Relaxed structures from a DFT study of the reaction Ru(EtCp)2 → C14H17Ru* + H* (dissociative adsorption) on bare Ru(0001)

They can include metastable forms and reference structures, such as a clean host or a free molecule. Learned potentials proposed many of the starting structures, and made any amorphous part.

A slab (C14H18Ru65), relaxed in r2SCAN+rVV10 with the first 32 atoms held:
97
Lattice="10.788 0 0 -5.394 9.3427 0 0 0 27.5" pbc="T T F"
Ru 0 1.557 6
Ru 2.697 1.557 6
Ru 5.394 1.557 6
Ru 8.091 1.557 6
Ru -1.348 3.893 6
Ru 1.349 3.893 6
Ru 4.046 3.893 6
Ru 6.743 3.893 6
Ru -2.697 6.229 6
Ru 0 6.229 6
Ru 2.697 6.229 6
Ru 5.394 6.229 6
Ru -4.045 8.564 6
Ru -1.348 8.564 6
Ru 1.349 8.564 6
Ru 4.046 8.564 6
Ru 1.349 0.779 8.126
Ru 4.045 0.779 8.126
Ru 6.743 0.779 8.126
Ru 9.44 0.779 8.126
Ru 0 3.114 8.126
Ru 2.697 3.114 8.126
Ru 5.394 3.114 8.126
Ru 8.091 3.114 8.126
Ru -1.348 5.45 8.126
Ru 1.349 5.45 8.126
Ru 4.046 5.45 8.126
Ru 6.743 5.45 8.126
Ru -2.697 7.786 8.126
Ru 0 7.786 8.126
Ru 2.697 7.786 8.126
Ru 5.394 7.786 8.126
Ru 0.003 1.555 10.245
Ru 2.692 1.559 10.246
Ru 5.396 1.559 10.248
Ru 8.083 1.557 10.247
Ru -1.35 3.894 10.255
Ru 1.35 3.901 10.259
Ru 4.044 3.891 10.259
Ru 6.738 3.899 10.261
Ru -2.697 6.227 10.252
Ru -0.006 6.228 10.252
Ru 2.69 6.234 10.26
Ru 5.397 6.234 10.26
Ru -4.049 8.569 10.251
Ru -1.35 8.566 10.251
Ru 1.348 8.569 10.25
Ru 4.043 8.557 10.254
Ru 1.382 0.748 12.289
Ru 4.042 0.786 12.305
Ru 6.698 0.758 12.292
Ru 9.432 0.772 12.333
Ru 0.02 3.122 12.323
Ru 2.721 3.121 12.297
Ru 5.367 3.116 12.299
Ru 8.072 3.129 12.329
Ru 4.042 5.449 12.306
Ru -1.354 5.489 12.298
Ru 1.356 5.472 12.298
Ru 6.724 5.476 12.301
Ru -2.699 7.788 12.306
Ru -0.008 7.791 12.303
Ru 2.689 7.779 12.305
Ru 5.4 7.782 12.305
H 9.41 0.972 14.238
C 9.464 2.12 14.21
H 0.89 2.375 14.682
H 7.296 2.632 14.729
C -0.101 2.812 14.677
C 8.336 2.934 14.72
H 0.602 5.79 15.081
H 2.606 7.232 15.213
H 2.266 8.956 15.282
C -0.481 4.013 15.381
C -1.904 4.082 15.393
H 2.362 4.095 15.394
H 4.713 8.328 15.745
H -2.489 4.887 15.813
C 0.473 5.045 15.884
C 2.575 8.096 15.883
C 1.834 4.482 16.271
Ru -1.28 2.253 16.429
C 3.937 8.325 16.521
H 1.798 7.914 16.63
H 2.463 5.259 16.707
H 0.011 5.577 16.721
H 1.731 3.671 16.996
H 4.183 7.482 17.18
C 9.424 0.252 17.31
H 0.844 0.573 17.467
H 7.288 0.835 17.657
C -0.154 0.911 17.706
C 8.336 1.044 17.805
C -0.491 2.089 18.441
C 8.87 2.174 18.498
H 0.205 2.791 18.875
H 8.298 2.951 18.982

A slab (C14H18Ru65), relaxed in r2SCAN+rVV10 with the first 32 atoms held:
97
Lattice="10.788 0 0 -5.394 9.3427 0 0 0 27.5" pbc="T T F"
Ru 0 1.557 6
Ru 2.697 1.557 6
Ru 5.394 1.557 6
Ru 8.091 1.557 6
Ru -1.348 3.893 6
Ru 1.349 3.893 6
Ru 4.046 3.893 6
Ru 6.743 3.893 6
Ru -2.697 6.229 6
Ru 0 6.229 6
Ru 2.697 6.229 6
Ru 5.394 6.229 6
Ru -4.045 8.564 6
Ru -1.348 8.564 6
Ru 1.349 8.564 6
Ru 4.046 8.564 6
Ru 1.349 0.779 8.126
Ru 4.045 0.779 8.126
Ru 6.743 0.779 8.126
Ru 9.44 0.779 8.126
Ru 0 3.114 8.126
Ru 2.697 3.114 8.126
Ru 5.394 3.114 8.126
Ru 8.091 3.114 8.126
Ru -1.348 5.45 8.126
Ru 1.349 5.45 8.126
Ru 4.046 5.45 8.126
Ru 6.743 5.45 8.126
Ru -2.697 7.786 8.126
Ru 0 7.786 8.126
Ru 2.697 7.786 8.126
Ru 5.394 7.786 8.126
Ru 0.003 1.556 10.246
Ru 2.692 1.559 10.247
Ru 5.395 1.559 10.247
Ru 8.083 1.556 10.247
Ru -1.349 3.894 10.255
Ru 1.349 3.9 10.261
Ru 4.044 3.891 10.259
Ru 6.737 3.9 10.26
Ru -2.697 6.227 10.25
Ru -0.005 6.228 10.253
Ru 2.689 6.235 10.258
Ru 5.396 6.234 10.261
Ru -4.049 8.57 10.251
Ru -1.351 8.566 10.251
Ru 1.348 8.569 10.25
Ru 4.042 8.557 10.253
Ru 1.384 0.754 12.289
Ru 4.041 0.786 12.306
Ru 6.7 0.752 12.293
Ru 9.428 0.771 12.335
Ru 0.019 3.121 12.326
Ru 2.72 3.118 12.298
Ru 5.364 3.119 12.298
Ru 8.072 3.129 12.324
Ru 4.041 5.448 12.306
Ru -1.357 5.489 12.297
Ru 1.359 5.474 12.3
Ru 6.726 5.475 12.299
Ru -2.698 7.788 12.305
Ru -0.005 7.792 12.305
Ru 2.686 7.781 12.304
Ru 5.396 7.781 12.305
H 9.377 0.97 14.24
C 9.441 2.118 14.205
H 0.86 2.381 14.704
H 7.265 2.627 14.699
C -0.132 2.813 14.689
C 8.303 2.936 14.69
H 0.54 5.809 15.073
H 5.707 8.701 15.314
C -0.524 4.02 15.376
C -1.946 4.087 15.366
H 2.306 4.112 15.4
H 5.237 7.008 15.393
H -2.539 4.895 15.77
H 3.223 8.357 15.772
C 0.417 5.064 15.878
C 5.324 7.924 15.983
C 1.785 4.524 16.27
Ru 9.433 2.263 16.422
C 3.975 8.31 16.57
H 2.412 5.323 16.668
H -0.053 5.594 16.712
H 6.071 7.754 16.762
H 1.699 3.739 17.025
C 9.372 0.263 17.322
H 3.633 7.521 17.252
H 7.192 0.741 17.475
H 0.755 0.695 17.67
C 8.212 1.011 17.708
C -0.276 0.983 17.81
C 8.628 2.17 18.431
C -0.73 2.153 18.494
H 7.981 2.922 18.855
H -0.107 2.888 18.978

A slab (C14H18Ru65), relaxed in r2SCAN+rVV10 with the first 32 atoms held:
97
Lattice="10.788 0 0 -5.394 9.3427 0 0 0 27.5" pbc="T T F"
Ru 0 1.557 6
Ru 2.697 1.557 6
Ru 5.394 1.557 6
Ru 8.091 1.557 6
Ru -1.348 3.893 6
Ru 1.349 3.893 6
Ru 4.046 3.893 6
Ru 6.743 3.893 6
Ru -2.697 6.229 6
Ru 0 6.229 6
Ru 2.697 6.229 6
Ru 5.394 6.229 6
Ru -4.045 8.564 6
Ru -1.348 8.564 6
Ru 1.349 8.564 6
Ru 4.046 8.564 6
Ru 1.349 0.779 8.126
Ru 4.045 0.779 8.126
Ru 6.743 0.779 8.126
Ru 9.44 0.779 8.126
Ru 0 3.114 8.126
Ru 2.697 3.114 8.126
Ru 5.394 3.114 8.126
Ru 8.091 3.114 8.126
Ru -1.348 5.45 8.126
Ru 1.349 5.45 8.126
Ru 4.046 5.45 8.126
Ru 6.743 5.45 8.126
Ru -2.697 7.786 8.126
Ru 0 7.786 8.126
Ru 2.697 7.786 8.126
Ru 5.394 7.786 8.126
Ru 0.004 1.559 10.247
Ru 2.691 1.56 10.248
Ru 5.396 1.56 10.246
Ru 8.083 1.556 10.243
Ru -2.696 6.227 10.25
Ru -4.049 8.57 10.248
Ru 1.35 8.569 10.248
Ru 4.042 8.555 10.25
Ru -1.347 3.895 10.259
Ru 1.346 3.898 10.268
Ru 4.042 3.891 10.258
Ru 6.737 3.901 10.26
Ru -0.007 6.227 10.253
Ru 2.69 6.234 10.261
Ru 5.395 6.233 10.26
Ru -1.351 8.565 10.251
Ru 6.701 0.748 12.291
Ru 1.385 0.757 12.289
Ru 4.042 0.787 12.304
Ru 9.431 0.778 12.336
Ru 0.018 3.117 12.342
Ru 2.719 3.114 12.3
Ru 5.362 3.121 12.298
Ru 8.073 3.133 12.322
Ru 4.046 5.447 12.305
Ru -1.363 5.488 12.298
Ru 1.355 5.469 12.31
Ru 6.729 5.473 12.299
Ru -2.694 7.786 12.303
Ru -0.008 7.8 12.299
Ru 2.692 7.789 12.301
Ru 5.394 7.78 12.301
H 9.377 0.902 14.196
C 9.446 2.074 14.187
H 7.245 2.547 14.612
C 8.285 2.844 14.7
H 0.844 2.298 14.802
C -0.16 2.704 14.818
H 1.486 5.516 14.777
H 0.046 6.474 15.159
H 5.796 6.972 15.254
H -4.765 8.714 15.324
H 3.584 8.016 15.444
C -2.008 3.897 15.54
C -0.589 3.807 15.634
C 0.851 5.881 15.598
C 5.682 7.847 15.899
H -2.623 4.649 16.014
H 1.472 6.538 16.21
C 4.233 8.007 16.33
Ru 9.3 1.961 16.405
C 0.308 4.712 16.417
H 1.14 4.123 16.813
H -4.437 7.725 16.755
H 3.925 7.128 16.911
H 7.141 0.104 16.994
C 3.967 9.23 17.15
H -0.251 5.092 17.277
C 8.074 0.463 17.404
H 0.601 0.529 17.849
C 10.322 0.688 17.848
C 8.237 1.596 18.257
C 9.634 1.737 18.531
H 7.448 2.232 18.627
H -0.7 2.498 19.147

A slab (C14H18Ru65), relaxed in r2SCAN+rVV10 with the first 32 atoms held:
97
Lattice="10.788 0 0 -5.394 9.3427 0 0 0 27.5" pbc="T T F"
Ru 0 1.557 6
Ru 2.697 1.557 6
Ru 5.394 1.557 6
Ru 8.091 1.557 6
Ru -1.348 3.893 6
Ru 1.348 3.893 6
Ru 4.045 3.893 6
Ru 6.743 3.893 6
Ru -2.697 6.228 6
Ru 0 6.228 6
Ru 2.697 6.228 6
Ru 5.394 6.228 6
Ru -4.045 8.564 6
Ru -1.348 8.564 6
Ru 1.348 8.564 6
Ru 4.045 8.564 6
Ru 1.348 0.779 8.126
Ru 4.045 0.779 8.126
Ru 6.743 0.779 8.126
Ru 9.44 0.779 8.126
Ru 0 3.114 8.126
Ru 2.697 3.114 8.126
Ru 5.394 3.114 8.126
Ru 8.091 3.114 8.126
Ru -1.348 5.45 8.126
Ru 1.348 5.45 8.126
Ru 4.045 5.45 8.126
Ru 6.743 5.45 8.126
Ru -2.697 7.786 8.126
Ru 0 7.786 8.126
Ru 2.697 7.786 8.126
Ru 5.394 7.786 8.126
Ru 4.044 3.894 10.25
Ru 2.695 6.228 10.247
Ru 5.392 6.23 10.246
Ru -1.352 8.565 10.24
Ru -0.001 1.559 10.253
Ru 2.695 1.565 10.254
Ru 5.391 1.564 10.252
Ru 8.089 1.56 10.252
Ru -1.351 3.897 10.258
Ru 1.35 3.895 10.259
Ru 6.738 3.896 10.259
Ru -2.703 6.23 10.255
Ru 0.003 6.229 10.256
Ru -4.047 8.564 10.254
Ru 1.347 8.564 10.253
Ru 4.044 8.563 10.254
Ru 1.305 0.811 12.29
Ru 4.039 0.797 12.341
Ru 6.781 0.808 12.286
Ru 9.435 0.777 12.303
Ru -0.001 3.116 12.307
Ru 2.686 3.127 12.306
Ru 5.395 3.129 12.304
Ru 8.088 3.121 12.306
Ru -1.355 5.418 12.293
Ru 1.36 5.434 12.297
Ru 6.726 5.435 12.297
Ru 4.044 5.456 12.312
Ru -2.704 7.783 12.333
Ru 0.007 7.787 12.327
Ru 2.723 7.789 12.294
Ru 5.363 7.787 12.296
H 3.994 0.608 14.241
C -1.345 8.798 14.211
C -2.482 7.99 14.71
C -0.129 8.091 14.675
H -3.516 8.311 14.735
H 0.868 8.514 14.683
H 0.505 5.086 15.055
H 6.208 1.619 15.223
H 2.302 6.766 15.348
C -1.946 6.84 15.387
C -0.523 6.891 15.377
H -2.54 6.04 15.805
H 7.553 2.537 15.882
C 0.411 5.834 15.862
C 6.544 2.181 16.1
H 5.895 3.055 16.191
C 1.797 6.347 16.224
Ru -1.304 8.654 16.432
H 2.424 5.532 16.59
H -0.05 5.312 16.705
H 3.725 2.175 16.785
H 1.743 7.12 16.994
H 7.248 0.501 17.256
C 3.903 1.276 17.357
C 6.525 1.316 17.354
C 5.187 0.728 17.679
H 1.828 0.547 17.782
C 2.895 0.408 17.879
H 6.856 1.912 18.215
C -0.438 8.859 18.409
C -1.848 8.662 18.532
H 0.33 8.21 18.802
H -2.335 7.836 19.027

A slab (C14H18Ru65), relaxed in r2SCAN+rVV10 with the first 32 atoms held:
97
Lattice="10.788 0 0 -5.394 9.3427 0 0 0 27.5" pbc="T T F"
Ru 0 1.557 6
Ru 2.697 1.557 6
Ru 5.394 1.557 6
Ru 8.091 1.557 6
Ru -1.348 3.893 6
Ru 1.349 3.893 6
Ru 4.046 3.893 6
Ru 6.743 3.893 6
Ru -2.697 6.229 6
Ru 0 6.229 6
Ru 2.697 6.229 6
Ru 5.394 6.229 6
Ru -4.045 8.564 6
Ru -1.348 8.564 6
Ru 1.349 8.564 6
Ru 4.046 8.564 6
Ru 1.349 0.779 8.126
Ru 4.045 0.779 8.126
Ru 6.743 0.779 8.126
Ru 9.44 0.779 8.126
Ru 0 3.114 8.126
Ru 2.697 3.114 8.126
Ru 5.394 3.114 8.126
Ru 8.091 3.114 8.126
Ru -1.348 5.45 8.126
Ru 1.349 5.45 8.126
Ru 4.046 5.45 8.126
Ru 6.743 5.45 8.126
Ru -2.697 7.786 8.126
Ru 0 7.786 8.126
Ru 2.697 7.786 8.126
Ru 5.394 7.786 8.126
Ru -0.006 1.555 10.245
Ru 2.697 1.555 10.244
Ru 5.391 1.561 10.248
Ru 8.09 1.554 10.247
Ru 1.339 3.891 10.243
Ru -2.705 6.231 10.243
Ru 2.687 6.223 10.237
Ru 1.348 8.57 10.248
Ru -1.343 3.892 10.262
Ru 4.043 3.897 10.254
Ru 6.74 3.896 10.251
Ru -0.001 6.223 10.254
Ru 5.395 6.232 10.259
Ru -4.054 8.562 10.265
Ru -1.353 8.573 10.26
Ru 4.043 8.573 10.259
Ru 1.337 0.752 12.294
Ru 4.057 0.761 12.295
Ru 6.727 0.797 12.296
Ru 9.442 0.802 12.302
Ru -0.039 3.109 12.312
Ru 2.691 3.104 12.341
Ru 5.427 3.108 12.294
Ru 8.08 3.105 12.304
Ru -1.378 5.452 12.316
Ru 4.082 5.451 12.298
Ru 6.754 5.459 12.298
Ru -2.705 7.79 12.304
Ru -0.043 7.826 12.286
Ru 2.691 7.767 12.332
Ru 5.403 7.793 12.301
Ru 1.363 5.523 12.383
H -0.011 4.684 13.369
H 3.419 2.807 14.094
C 2.004 6.49 14.213
H 2.502 7.536 14.22
H 3.913 5.438 14.536
C 2.439 3.08 14.625
H 5.974 3.071 14.8
H 1.087 6.701 14.776
H 1.557 1.032 14.972
C 2.944 5.612 15.058
H 8.37 3.447 15.241
C 1.644 2.067 15.282
C 2.335 4.296 15.401
C 6.28 3.387 15.812
H 6.176 4.477 15.831
H 7.861 1.906 15.938
H 5.132 0.677 16.047
C 7.74 2.989 16.012
H 3.223 6.139 15.98
C 0.994 2.677 16.391
C 1.418 4.038 16.466
Ru 3.183 2.739 16.648
C 4.895 1.412 16.806
C 5.358 2.773 16.811
H 8.108 3.312 16.989
H 0.306 2.19 17.065
H 1.102 4.76 17.205
C 4.058 1.214 17.943
C 4.794 3.403 17.965
H 3.55 0.298 18.207
H 4.945 4.435 18.247
C 3.986 2.45 18.657
H 3.425 2.629 19.561

A slab (C14H18Ru65), relaxed in r2SCAN+rVV10 with the first 32 atoms held:
97
Lattice="10.788 0 0 -5.394 9.3427 0 0 0 27.5" pbc="T T F"
Ru 0 1.557 6
Ru 2.697 1.557 6
Ru 5.394 1.557 6
Ru 8.091 1.557 6
Ru -1.348 3.893 6
Ru 1.349 3.893 6
Ru 4.046 3.893 6
Ru 6.743 3.893 6
Ru -2.697 6.229 6
Ru 0 6.229 6
Ru 2.697 6.229 6
Ru 5.394 6.229 6
Ru -4.045 8.564 6
Ru -1.348 8.564 6
Ru 1.349 8.564 6
Ru 4.046 8.564 6
Ru 1.349 0.779 8.126
Ru 4.045 0.779 8.126
Ru 6.743 0.779 8.126
Ru 9.44 0.779 8.126
Ru 0 3.114 8.126
Ru 2.697 3.114 8.126
Ru 5.394 3.114 8.126
Ru 8.091 3.114 8.126
Ru -1.348 5.45 8.126
Ru 1.349 5.45 8.126
Ru 4.046 5.45 8.126
Ru 6.743 5.45 8.126
Ru -2.697 7.786 8.126
Ru 0 7.786 8.126
Ru 2.697 7.786 8.126
Ru 5.394 7.786 8.126
Ru 0.002 1.558 10.249
Ru -1.344 3.899 10.244
Ru 1.348 3.903 10.236
Ru -0.004 6.235 10.235
Ru 5.402 6.233 10.242
Ru 2.7 1.552 10.258
Ru 5.391 1.562 10.255
Ru 8.093 1.558 10.251
Ru 4.049 3.893 10.255
Ru 6.742 3.891 10.255
Ru -2.698 6.223 10.256
Ru 2.692 6.23 10.267
Ru -4.053 8.57 10.262
Ru -1.353 8.571 10.253
Ru 1.354 8.559 10.259
Ru 4.048 8.568 10.252
Ru 1.351 0.783 12.295
Ru 4.055 0.763 12.302
Ru 6.745 0.795 12.305
Ru 9.428 0.799 12.296
Ru -0.04 3.101 12.291
Ru 2.676 3.119 12.327
Ru 5.407 3.07 12.29
Ru 8.104 3.096 12.291
Ru -1.339 5.442 12.29
Ru 6.767 5.444 12.316
Ru 4.068 5.452 12.301
Ru -2.657 7.811 12.281
Ru -0.017 7.793 12.317
Ru 2.673 7.837 12.308
Ru 5.402 7.801 12.33
Ru 1.367 5.389 12.394
H 1.329 7.006 13.364
H 2.484 3.332 14.204
C 1.934 4.354 14.202
H 0.984 4.061 14.672
C 6.443 5.771 14.688
C 4.504 7.089 14.729
C 5.952 7.143 14.659
H -4.225 8.031 14.745
C 5.294 4.893 14.762
H 7.478 5.467 14.785
C 4.085 5.694 14.811
H 3.842 7.939 14.826
H 5.337 3.814 14.864
C 2.712 5.208 15.209
H 2.108 6.086 15.45
H 2.826 4.635 16.139
Ru 5.377 6.201 16.543
H 2.546 8.089 16.822
C 2.312 8.069 17.888
H 1.233 8.181 17.998
H 2.243 5.923 18.106
H -3.258 7.269 18.172
H 5.164 8.554 18.222
H 7.038 4.617 18.327
C 6.298 5.403 18.338
C 6.559 6.806 18.254
C 5.301 7.486 18.287
H 2.784 8.939 18.348
C 4.885 5.226 18.423
C 4.255 6.513 18.396
H 4.368 4.28 18.489
C 2.788 6.772 18.53
H 2.539 6.783 19.599

A slab (C14H18Ru65), relaxed in r2SCAN+rVV10 with the first 32 atoms held:
97
Lattice="10.788 0 0 -5.394 9.3427 0 0 0 27.5" pbc="T T F"
Ru 0 1.557 6
Ru 2.697 1.557 6
Ru 5.394 1.557 6
Ru 8.091 1.557 6
Ru -1.348 3.893 6
Ru 1.349 3.893 6
Ru 4.046 3.893 6
Ru 6.743 3.893 6
Ru -2.697 6.229 6
Ru 0 6.229 6
Ru 2.697 6.229 6
Ru 5.394 6.229 6
Ru -4.045 8.564 6
Ru -1.348 8.564 6
Ru 1.349 8.564 6
Ru 4.046 8.564 6
Ru 1.349 0.779 8.126
Ru 4.045 0.779 8.126
Ru 6.743 0.779 8.126
Ru 9.44 0.779 8.126
Ru 0 3.114 8.126
Ru 2.697 3.114 8.126
Ru 5.394 3.114 8.126
Ru 8.091 3.114 8.126
Ru -1.348 5.45 8.126
Ru 1.349 5.45 8.126
Ru 4.046 5.45 8.126
Ru 6.743 5.45 8.126
Ru -2.697 7.786 8.126
Ru 0 7.786 8.126
Ru 2.697 7.786 8.126
Ru 5.394 7.786 8.126
Ru -0.006 1.555 10.246
Ru 2.697 1.556 10.245
Ru 5.39 1.561 10.246
Ru 8.09 1.554 10.246
Ru 1.34 3.89 10.246
Ru 6.739 3.896 10.249
Ru -2.704 6.231 10.242
Ru 2.687 6.224 10.237
Ru 1.348 8.57 10.248
Ru -1.343 3.892 10.261
Ru 4.042 3.896 10.256
Ru 0 6.222 10.255
Ru 5.394 6.233 10.26
Ru -4.054 8.562 10.265
Ru -1.354 8.572 10.259
Ru 4.043 8.573 10.26
Ru 1.337 0.754 12.295
Ru 4.054 0.759 12.292
Ru 6.727 0.798 12.295
Ru 9.442 0.802 12.303
Ru -0.041 3.107 12.313
Ru 2.695 3.105 12.344
Ru 5.428 3.114 12.289
Ru 8.077 3.108 12.303
Ru -1.38 5.451 12.317
Ru 4.084 5.451 12.299
Ru 6.752 5.452 12.3
Ru -2.704 7.791 12.303
Ru -0.044 7.825 12.285
Ru 2.69 7.768 12.331
Ru 5.402 7.794 12.301
Ru 1.363 5.524 12.382
H -0.006 4.679 13.366
H 3.468 2.842 14.133
C 1.978 6.507 14.212
H 2.484 7.549 14.218
H 3.883 5.473 14.579
C 2.493 3.078 14.664
H 1.054 6.729 14.76
H 1.648 1.012 14.992
H 5.955 1.477 15.146
C 2.902 5.633 15.078
H 6.137 3.217 15.198
C 1.687 2.054 15.288
H 8.339 2.121 15.414
C 2.301 4.308 15.402
C 6.22 2.309 15.81
H 3.147 6.16 16.01
C 7.667 2.154 16.278
C 0.946 2.667 16.336
C 1.321 4.043 16.406
Ru 3.104 2.813 16.744
H 7.798 1.232 16.849
C 5.243 2.372 16.936
H 7.966 2.993 16.91
H 0.226 2.173 16.971
H 4.496 0.268 17.085
H 0.93 4.77 17.104
C 4.48 1.28 17.464
H 5.327 4.518 17.556
C 4.919 3.53 17.711
C 3.695 1.761 18.556
C 3.966 3.157 18.709
H 3.015 1.178 19.158
H 3.53 3.811 19.449

A slab (C14H18Ru65), relaxed in r2SCAN+rVV10 with the first 32 atoms held:
97
Lattice="10.788 0 0 -5.394 9.3427 0 0 0 27.5" pbc="T T F"
Ru 0 1.557 6
Ru 2.697 1.557 6
Ru 5.394 1.557 6
Ru 8.091 1.557 6
Ru -1.348 3.893 6
Ru 1.348 3.893 6
Ru 4.045 3.893 6
Ru 6.743 3.893 6
Ru -2.697 6.228 6
Ru 0 6.228 6
Ru 2.697 6.228 6
Ru 5.394 6.228 6
Ru -4.045 8.564 6
Ru -1.348 8.564 6
Ru 1.348 8.564 6
Ru 4.045 8.564 6
Ru 1.348 0.779 8.126
Ru 4.045 0.779 8.126
Ru 6.743 0.779 8.126
Ru 9.44 0.779 8.126
Ru 0 3.114 8.126
Ru 2.697 3.114 8.126
Ru 5.394 3.114 8.126
Ru 8.091 3.114 8.126
Ru -1.348 5.45 8.126
Ru 1.348 5.45 8.126
Ru 4.045 5.45 8.126
Ru 6.743 5.45 8.126
Ru -2.697 7.786 8.126
Ru 0 7.786 8.126
Ru 2.697 7.786 8.126
Ru 5.394 7.786 8.126
Ru 8.09 1.563 10.242
Ru -1.362 3.885 10.246
Ru 4.037 3.897 10.245
Ru 2.696 6.239 10.244
Ru 5.391 6.23 10.248
Ru -1.358 8.568 10.249
Ru 4.045 8.57 10.241
Ru -0.008 1.55 10.257
Ru 2.689 1.559 10.255
Ru 5.389 1.559 10.254
Ru 1.352 3.897 10.254
Ru 6.743 3.888 10.254
Ru -2.708 6.227 10.277
Ru 0.005 6.229 10.256
Ru -4.05 8.569 10.26
Ru 1.348 8.56 10.256
Ru 4.037 0.735 12.286
Ru 1.338 0.754 12.301
Ru 6.754 0.78 12.296
Ru 9.414 0.761 12.305
Ru -0.001 3.117 12.319
Ru 2.699 3.087 12.316
Ru 5.384 3.099 12.323
Ru 8.081 3.093 12.293
Ru -1.387 5.461 12.3
Ru 4.03 5.459 12.313
Ru 6.757 5.469 12.296
Ru -2.717 7.796 12.306
Ru -0.02 7.83 12.318
Ru 2.69 7.832 12.31
Ru 5.401 7.813 12.294
Ru 1.266 5.41 12.358
H 1.358 7.022 13.349
C 0.394 4.561 14.142
H 0.079 3.45 14.201
C 5.147 4.531 14.489
H 6.146 4.962 14.541
H -0.532 5.081 14.468
C 4.831 3.117 14.687
C 3.904 5.281 14.669
H 5.547 2.313 14.79
H 3.831 6.357 14.766
C 3.403 3.018 14.935
C 2.836 4.341 14.962
H 2.874 2.1 15.148
C 1.42 4.715 15.286
H 1.415 5.764 15.594
H 1.1 4.123 16.152
Ru 4.352 4.215 16.524
H 3.021 7.368 16.659
H 5.505 7.368 17.197
H 3.554 8.86 17.426
C 3.424 7.789 17.582
H 6.819 5.048 17.817
C 5.803 4.756 18.042
C 4.749 7.136 17.953
C 4.685 5.65 18.123
H 5.949 2.532 18.286
C 5.344 3.425 18.29
C 3.531 4.854 18.425
H 2.677 7.654 18.367
C 3.937 3.486 18.524
H 2.524 5.223 18.542
H 3.292 2.646 18.734
H 5.116 7.571 18.892
